Relaxed crystal structures

Fe(OH)Cl (P-3m1), relaxed in r2SCAN+rVV10:
{"group": "P-3m1", "cell": {"a": 3.373, "c": 10.925}, "sites": [["Fe", "2d", "1/3", "2/3", 0.2036], ["O", "2d", "1/3", "2/3", 0.8838], ["H", "2d", "1/3", "2/3", 0.9725], ["Cl", "2c", 0, 0, 0.3367]]}

FeO2H (P63/mmc), relaxed in r2SCAN+rVV10:
{"group": "P6_3/mmc", "cell": {"a": 3.028, "c": 8.862}, "sites": [["Fe", "2a", 0, 0, 0], ["O", "4f", "1/3", "2/3", 0.1147], ["H", "2c", "1/3", "2/3", 0.25]]}
